Relaxed structures from a DFT study of interstitial F at the Lomer edge dislocation in Si (Fd-3m)

They can include metastable forms and reference structures, such as a clean host or a free molecule. Learned potentials proposed many of the starting structures, and made any amorphous part.

The defect in the dipole's cell (FSi560, charge -1), relaxed in r2SCAN:
561
Lattice="19.118 -19.3038 -1.9265 19.1181 19.3038 1.9234 0 0 15.3992" pbc="T T T"
Si 29.367 -4.634 -0.054
Si 19.203 -17.248 -0.002
Si 21.221 -15.866 -0.003
Si 17.391 -15.842 -0.003
Si 15.894 -11.683 -0.002
Si 19.632 -11.74 -0.003
Si 23.476 -11.734 -0.004
Si 12.127 -11.557 -0.001
Si 25.458 -10.372 -0.005
Si 10.194 -10.292 -0.001
Si 14.051 -10.294 -0.002
Si 17.786 -10.321 -0.002
Si 21.558 -10.348 -0.004
Si 8.281 -6.472 -0.001
Si 12.124 -6.47 -0.001
Si 15.835 -6.308 -0.002
Si 19.538 -6.195 -0.004
Si 23.396 -6.173 -0.008
Si 31.324 -6.077 -0.016
Si 27.356 -6.043 0.003
Si 10.202 -5.237 -0.001
Si 6.498 -5.023 -0.001
Si 13.907 -5.019 -0.001
Si 17.589 -4.815 -0.003
Si 21.403 -4.807 -0.005
Si 25.291 -4.75 -0.023
Si 33.368 -4.75 -0.011
Si 9.011 -1.244 -0.001
Si 11.393 -1.242 0
Si 5.42 -0.764 -0.001
Si 14.976 -0.761 -0.002
Si 1.55 -0.708 -0.002
Si 18.824 -0.701 -0.004
Si 22.667 -0.653 -0.018
Si 35.917 -0.666 -0.007
Si 31.979 -0.545 -0.017
Si 18.859 -18.591 1.924
Si 17.581 -14.486 1.923
Si 21.4 -14.496 1.922
Si 19.534 -13.108 1.922
Si 23.403 -13.136 1.921
Si 15.823 -12.998 1.922
Si 10.198 -9.011 1.924
Si 14.055 -9.009 1.924
Si 17.789 -8.984 1.923
Si 21.559 -8.957 1.921
Si 25.453 -8.94 1.921
Si 29.319 -8.939 1.922
Si 8.266 -7.747 1.925
Si 12.131 -7.746 1.924
Si 15.9 -7.621 1.923
Si 19.636 -7.562 1.921
Si 23.479 -7.57 1.92
Si 27.386 -7.494 1.921
Si 10.203 -3.991 1.924
Si 6.594 -3.722 1.924
Si 13.814 -3.717 1.924
Si 17.39 -3.46 1.922
Si 21.183 -3.442 1.92
Si 25.035 -3.401 1.919
Si 29.721 -3.353 1.921
Si 33.566 -3.373 1.923
Si 8.514 -2.478 1.924
Si 11.89 -2.476 1.925
F 28.339 -2.199 1.922
Si 5 -2.098 1.925
Si 15.409 -2.09 1.923
Si 19.184 -2.036 1.924
Si 22.987 -1.986 1.922
Si 35.624 -2.021 1.922
Si 31.72 -1.911 1.921
Si 26.529 -1.625 1.921
Si 7.947 1.896 1.924
Si 12.452 1.897 1.925
Si 3.945 2.023 1.924
Si 16.439 2.025 1.925
Si 20.281 2.056 1.924
Si 24.047 2.135 1.923
Si 34.521 2.101 1.921
Si 27.598 2.495 1.921
Si 30.984 2.467 1.922
Si 10.201 3.112 1.925
Si 6.051 3.343 1.923
Si 14.342 3.351 1.927
Si 18.275 3.447 1.927
Si 22.069 3.49 1.926
Si 25.672 3.732 1.922
Si 32.911 3.713 1.922
Si 29.302 3.993 1.922
Si 8.262 7.482 1.923
Si 12.131 7.481 1.924
Si 16.034 7.569 1.925
Si 19.868 7.57 1.925
Si 23.607 7.626 1.923
Si 27.378 7.747 1.923
Si 10.2 8.923 1.922
Si 14.059 8.93 1.923
Si 17.948 8.961 1.925
Si 21.718 8.986 1.924
Si 25.454 9.01 1.923
Si 23.689 12.993 1.923
Si 16.132 13.126 1.92
Si 19.988 13.106 1.923
Si 18.127 14.495 1.922
Si 21.937 14.488 1.923
Si 19.204 -17.248 3.849
Si 21.221 -15.866 3.847
Si 17.393 -15.842 3.848
Si 15.894 -11.683 3.847
Si 19.632 -11.74 3.847
Si 23.476 -11.734 3.846
Si 12.127 -11.557 3.849
Si 25.458 -10.372 3.847
Si 10.194 -10.292 3.849
Si 14.051 -10.294 3.848
Si 17.785 -10.321 3.847
Si 21.558 -10.348 3.846
Si 8.281 -6.472 3.85
Si 12.124 -6.47 3.849
Si 15.835 -6.308 3.849
Si 19.538 -6.196 3.846
Si 23.396 -6.173 3.847
Si 27.356 -6.042 3.838
Si 10.202 -5.237 3.85
Si 6.498 -5.023 3.85
Si 13.907 -5.019 3.849
Si 17.589 -4.815 3.847
Si 21.403 -4.807 3.848
Si 9.011 -1.244 3.849
Si 14.976 -0.761 3.849
Si 7.554 0.545 3.849
Si 3.612 0.669 3.85
Si 34.108 0.768 3.848
Si 30.486 1.222 3.841
Si 28.095 1.254 3.837
Si 10.197 4.572 3.85
Si 6.177 4.74 3.848
Si 33.01 5.018 3.846
Si 29.307 5.239 3.847
Si 8.239 6.035 3.849
Si 23.666 6.315 3.85
Si 27.384 6.472 3.848
Si 31.23 6.471 3.847
Si 21.725 10.321 3.849
Si 25.459 10.294 3.848
Si 19.881 11.742 3.849
Si 23.616 11.681 3.848
Si 12.145 11.799 3.85
Si 22.136 15.843 3.849
Si 18.331 15.861 3.849
Si 20.332 17.251 3.848
Si 31.325 -6.078 3.862
Si 25.291 -4.75 3.863
Si 33.367 -4.75 3.857
Si 29.368 -4.636 3.897
Si 11.393 -1.242 3.851
Si 5.42 -0.764 3.85
Si 1.551 -0.708 3.851
Si 18.824 -0.701 3.851
Si 22.668 -0.653 3.861
Si 35.917 -0.666 3.85
Si 31.979 -0.546 3.86
Si 26.519 -0.437 3.935
Si 12.849 0.548 3.85
Si 16.78 0.675 3.851
Si 20.629 0.719 3.854
Si 24.424 0.834 3.875
Si 14.212 4.743 3.852
Si 18.096 4.813 3.852
Si 21.9 4.836 3.855
Si 25.594 5.029 3.851
Si 12.158 6.036 3.851
Si 16.103 6.17 3.852
Si 19.955 6.208 3.853
Si 17.957 10.347 3.851
Si 14.068 10.356 3.85
Si 16.042 11.731 3.85
Si 18.854 -18.592 5.773
Si 17.581 -14.486 5.772
Si 21.4 -14.495 5.772
Si 19.535 -13.108 5.772
Si 23.403 -13.136 5.772
Si 15.823 -12.998 5.772
Si 10.199 -9.011 5.774
Si 14.055 -9.01 5.774
Si 17.788 -8.985 5.773
Si 21.557 -8.958 5.771
Si 25.455 -8.936 5.77
Si 29.315 -8.933 5.772
Si 8.266 -7.747 5.775
Si 12.131 -7.746 5.774
Si 15.899 -7.622 5.774
Si 19.635 -7.563 5.771
Si 23.475 -7.571 5.773
Si 27.383 -7.482 5.773
Si 10.203 -3.991 5.774
Si 6.591 -3.721 5.774
Si 13.817 -3.716 5.774
Si 17.399 -3.458 5.772
Si 21.209 -3.44 5.772
Si 25.139 -3.347 5.777
Si 33.474 -3.345 5.777
Si 29.315 -3.099 5.769
Si 8.513 -2.477 5.774
Si 11.891 -2.476 5.775
Si 4.994 -2.098 5.775
Si 15.413 -2.091 5.773
Si 19.2 -2.041 5.774
Si 23.039 -2.011 5.776
Si 35.578 -2.02 5.774
Si 27.022 -1.891 5.772
Si 31.578 -1.899 5.777
Si 7.947 1.896 5.774
Si 12.453 1.897 5.775
Si 3.945 2.023 5.774
Si 16.44 2.025 5.777
Si 20.282 2.056 5.78
Si 24.049 2.136 5.806
Si 34.523 2.101 5.774
Si 27.61 2.481 5.773
Si 30.99 2.464 5.766
Si 10.201 3.112 5.775
Si 6.051 3.343 5.774
Si 14.343 3.35 5.778
Si 18.275 3.447 5.778
Si 22.072 3.488 5.786
Si 25.684 3.724 5.774
Si 32.913 3.713 5.768
Si 29.306 3.989 5.77
Si 8.262 7.483 5.774
Si 12.131 7.482 5.776
Si 16.034 7.569 5.777
Si 19.868 7.571 5.778
Si 23.608 7.626 5.775
Si 27.379 7.747 5.773
Si 10.2 8.923 5.776
Si 14.059 8.929 5.778
Si 17.948 8.961 5.778
Si 21.718 8.987 5.775
Si 25.454 9.01 5.774
Si 23.689 12.993 5.774
Si 16.132 13.127 5.78
Si 19.988 13.106 5.776
Si 18.127 14.496 5.776
Si 21.937 14.488 5.774
Si 19.202 -17.248 7.698
Si 21.22 -15.866 7.697
Si 17.391 -15.843 7.697
Si 15.893 -11.685 7.698
Si 19.632 -11.741 7.697
Si 23.476 -11.733 7.696
Si 12.127 -11.559 7.698
Si 25.458 -10.369 7.696
Si 10.196 -10.292 7.699
Si 14.051 -10.295 7.698
Si 17.784 -10.322 7.697
Si 21.557 -10.348 7.696
Si 8.279 -6.471 7.7
Si 12.123 -6.47 7.699
Si 15.834 -6.308 7.698
Si 19.536 -6.196 7.696
Si 23.395 -6.168 7.696
Si 27.347 -6.031 7.694
Si 31.273 -6.032 7.698
Si 10.201 -5.237 7.699
Si 6.495 -5.023 7.699
Si 13.906 -5.019 7.699
Si 17.589 -4.815 7.697
Si 21.401 -4.81 7.697
Si 25.289 -4.746 7.698
Si 33.338 -4.742 7.7
Si 29.309 -4.571 7.695
Si 9.012 -1.244 7.699
Si 11.394 -1.242 7.7
Si 5.418 -0.765 7.7
Si 14.982 -0.761 7.698
Si 1.546 -0.709 7.7
Si 18.838 -0.703 7.699
Si 22.698 -0.661 7.7
Si 35.908 -0.666 7.698
Si 26.639 -0.537 7.7
Si 31.961 -0.543 7.7
Si 7.553 0.545 7.699
Si 12.852 0.547 7.7
Si 3.61 0.669 7.699
Si 16.788 0.673 7.701
Si 20.649 0.712 7.701
Si 24.506 0.769 7.702
Si 34.098 0.765 7.697
Si 28.11 1.241 7.694
Si 30.493 1.238 7.696
Si 10.197 4.572 7.7
Si 6.177 4.741 7.698
Si 14.213 4.743 7.702
Si 18.097 4.813 7.703
Si 21.902 4.834 7.709
Si 25.6 5.026 7.7
Si 33.012 5.017 7.694
Si 29.309 5.235 7.696
Si 8.239 6.036 7.699
Si 12.158 6.036 7.702
Si 16.104 6.169 7.704
Si 19.956 6.207 7.705
Si 23.67 6.311 7.699
Si 27.388 6.47 7.698
Si 31.23 6.469 7.696
Si 17.956 10.348 7.703
Si 21.726 10.321 7.7
Si 25.46 10.294 7.699
Si 14.067 10.355 7.707
Si 16.041 11.73 7.705
Si 19.881 11.741 7.701
Si 23.616 11.681 7.699
Si 12.146 11.798 7.717
Si 22.125 15.844 7.699
Si 18.3 15.868 7.7
Si 20.316 17.252 7.699
Si 18.854 -18.592 9.622
Si 17.581 -14.486 9.621
Si 21.4 -14.495 9.621
Si 19.534 -13.108 9.621
Si 23.403 -13.135 9.621
Si 15.823 -12.998 9.624
Si 10.198 -9.011 9.624
Si 14.054 -9.01 9.623
Si 17.787 -8.985 9.622
Si 21.557 -8.957 9.62
Si 25.454 -8.934 9.62
Si 29.311 -8.928 9.621
Si 8.265 -7.747 9.624
Si 12.131 -7.746 9.624
Si 15.899 -7.622 9.623
Si 19.634 -7.564 9.621
Si 23.475 -7.569 9.62
Si 27.38 -7.48 9.621
Si 10.202 -3.991 9.624
Si 6.59 -3.721 9.624
Si 13.817 -3.716 9.624
Si 17.4 -3.458 9.621
Si 21.215 -3.44 9.62
Si 25.151 -3.348 9.619
Si 33.464 -3.341 9.622
Si 29.305 -3.107 9.621
Si 8.512 -2.477 9.624
Si 11.891 -2.476 9.625
Si 4.992 -2.098 9.624
Si 15.415 -2.092 9.623
Si 19.204 -2.043 9.623
Si 23.05 -2.015 9.621
Si 35.572 -2.021 9.621
Si 27.04 -1.893 9.622
Si 31.566 -1.898 9.622
Si 7.947 1.896 9.624
Si 12.454 1.897 9.624
Si 3.944 2.022 9.624
Si 16.445 2.023 9.625
Si 20.29 2.052 9.624
Si 24.08 2.101 9.624
Si 34.521 2.1 9.621
Si 27.611 2.476 9.621
Si 30.994 2.473 9.622
Si 10.202 3.112 9.624
Si 6.051 3.342 9.623
Si 14.345 3.348 9.627
Si 18.281 3.444 9.626
Si 22.093 3.468 9.625
Si 25.686 3.718 9.622
Si 32.918 3.718 9.622
Si 29.304 3.988 9.622
Si 8.261 7.484 9.623
Si 12.129 7.484 9.625
Si 16.033 7.569 9.628
Si 19.866 7.574 9.626
Si 23.61 7.625 9.623
Si 27.382 7.747 9.623
Si 10.198 8.927 9.626
Si 14.058 8.929 9.631
Si 17.946 8.962 9.627
Si 21.719 8.985 9.624
Si 25.456 9.009 9.623
Si 23.685 12.995 9.623
Si 16.112 13.137 9.626
Si 19.979 13.11 9.625
Si 18.114 14.497 9.625
Si 21.932 14.488 9.624
Si 19.204 -17.247 11.546
Si 21.221 -15.866 11.546
Si 17.393 -15.842 11.546
Si 15.894 -11.683 11.549
Si 19.632 -11.741 11.546
Si 23.476 -11.733 11.546
Si 12.126 -11.558 11.548
Si 25.458 -10.369 11.545
Si 10.194 -10.293 11.549
Si 14.051 -10.295 11.548
Si 17.785 -10.322 11.548
Si 21.557 -10.349 11.545
Si 8.279 -6.471 11.549
Si 12.123 -6.47 11.548
Si 15.834 -6.308 11.548
Si 19.536 -6.196 11.545
Si 23.396 -6.168 11.543
Si 27.347 -6.032 11.546
Si 31.274 -6.033 11.546
Si 10.2 -5.237 11.549
Si 6.495 -5.023 11.549
Si 13.906 -5.019 11.549
Si 17.589 -4.815 11.546
Si 21.402 -4.81 11.545
Si 25.289 -4.746 11.542
Si 33.338 -4.742 11.545
Si 29.31 -4.571 11.546
Si 9.012 -1.244 11.548
Si 11.394 -1.242 11.55
Si 5.418 -0.765 11.549
Si 14.982 -0.761 11.547
Si 1.546 -0.709 11.549
Si 18.838 -0.703 11.547
Si 22.699 -0.661 11.542
Si 35.908 -0.666 11.545
Si 26.639 -0.537 11.543
Si 31.961 -0.543 11.543
Si 7.553 0.545 11.549
Si 12.852 0.547 11.549
Si 3.61 0.669 11.548
Si 20.65 0.712 11.548
Si 24.506 0.769 11.546
Si 34.098 0.766 11.545
Si 28.11 1.241 11.547
Si 30.493 1.238 11.547
Si 10.197 4.572 11.549
Si 6.177 4.741 11.548
Si 18.097 4.811 11.549
Si 21.902 4.835 11.54
Si 25.601 5.025 11.545
Si 33.012 5.017 11.549
Si 29.309 5.234 11.547
Si 8.239 6.036 11.548
Si 12.157 6.036 11.55
Si 19.956 6.207 11.547
Si 23.671 6.311 11.547
Si 27.388 6.47 11.547
Si 31.23 6.469 11.547
Si 21.723 10.322 11.548
Si 25.459 10.295 11.547
Si 14.054 10.369 11.549
Si 16.034 11.735 11.55
Si 19.878 11.743 11.549
Si 23.614 11.682 11.547
Si 12.128 11.821 11.549
Si 22.123 15.845 11.548
Si 18.295 15.868 11.549
Si 20.313 17.251 11.548
Si 16.788 0.672 11.55
Si 14.212 4.742 11.55
Si 16.105 6.167 11.551
Si 17.951 10.352 11.55
Si 24.048 2.137 13.44
Si 18.859 -18.591 13.471
Si 17.581 -14.486 13.472
Si 21.4 -14.495 13.471
Si 19.534 -13.108 13.471
Si 23.403 -13.136 13.47
Si 15.823 -12.998 13.474
Si 10.198 -9.011 13.473
Si 14.055 -9.009 13.473
Si 17.788 -8.984 13.472
Si 21.557 -8.958 13.469
Si 25.455 -8.936 13.471
Si 29.315 -8.934 13.471
Si 8.266 -7.747 13.474
Si 12.131 -7.746 13.473
Si 15.899 -7.621 13.473
Si 19.635 -7.563 13.47
Si 23.476 -7.571 13.466
Si 27.383 -7.483 13.468
Si 10.203 -3.991 13.474
Si 6.591 -3.721 13.473
Si 13.817 -3.716 13.474
Si 17.399 -3.458 13.471
Si 21.209 -3.44 13.468
Si 25.139 -3.347 13.461
Si 33.474 -3.345 13.468
Si 29.315 -3.099 13.472
Si 8.513 -2.477 13.473
Si 11.891 -2.476 13.475
Si 4.994 -2.098 13.474
Si 15.413 -2.091 13.473
Si 19.2 -2.041 13.473
Si 23.039 -2.011 13.467
Si 35.578 -2.02 13.469
Si 27.022 -1.892 13.471
Si 31.578 -1.899 13.466
Si 7.947 1.896 13.473
Si 12.452 1.897 13.474
Si 3.945 2.023 13.473
Si 16.44 2.024 13.474
Si 20.282 2.056 13.468
Si 34.523 2.101 13.468
Si 27.61 2.48 13.469
Si 30.989 2.464 13.478
Si 10.201 3.112 13.474
Si 6.051 3.343 13.472
Si 14.343 3.349 13.476
Si 18.276 3.446 13.475
Si 22.072 3.489 13.464
Si 25.683 3.723 13.47
Si 32.913 3.713 13.475
Si 29.306 3.988 13.474
Si 8.262 7.484 13.472
Si 12.129 7.484 13.473
Si 16.033 7.569 13.473
Si 19.868 7.57 13.472
Si 23.608 7.626 13.47
Si 27.379 7.747 13.471
Si 10.198 8.927 13.471
Si 14.058 8.93 13.469
Si 17.947 8.96 13.472
Si 21.718 8.986 13.472
Si 25.454 9.01 13.472
Si 23.685 12.995 13.472
Si 16.113 13.137 13.473
Si 19.979 13.109 13.473
Si 18.115 14.497 13.473
Si 21.932 14.488 13.473
Si 26.517 -0.437 15.307
Si 7.554 0.545 15.398
Si 12.849 0.548 15.399
Si 3.612 0.669 15.398
Si 16.78 0.675 15.4
Si 20.63 0.718 15.395
Si 24.423 0.834 15.371
Si 34.108 0.768 15.394
Si 30.485 1.222 15.403
Si 28.095 1.253 15.405
Si 10.197 4.572 15.398
Si 6.177 4.741 15.397
Si 14.212 4.743 15.4
Si 18.096 4.812 15.399
Si 21.9 4.835 15.395
Si 25.594 5.029 15.393
Si 33.01 5.018 15.398
Si 29.307 5.239 15.396
Si 8.239 6.036 15.397
Si 12.158 6.036 15.398
Si 16.103 6.169 15.4
Si 19.954 6.208 15.398
Si 23.666 6.315 15.396
Si 27.384 6.472 15.397
Si 31.23 6.471 15.396
Si 17.957 10.346 15.397
Si 21.725 10.32 15.397
Si 25.459 10.294 15.397
Si 14.067 10.356 15.393
Si 16.042 11.729 15.394
Si 19.881 11.741 15.397
Si 23.615 11.681 15.397
Si 12.146 11.799 15.382
Si 22.125 15.844 15.398
Si 18.3 15.867 15.397
Si 20.316 17.251 15.397
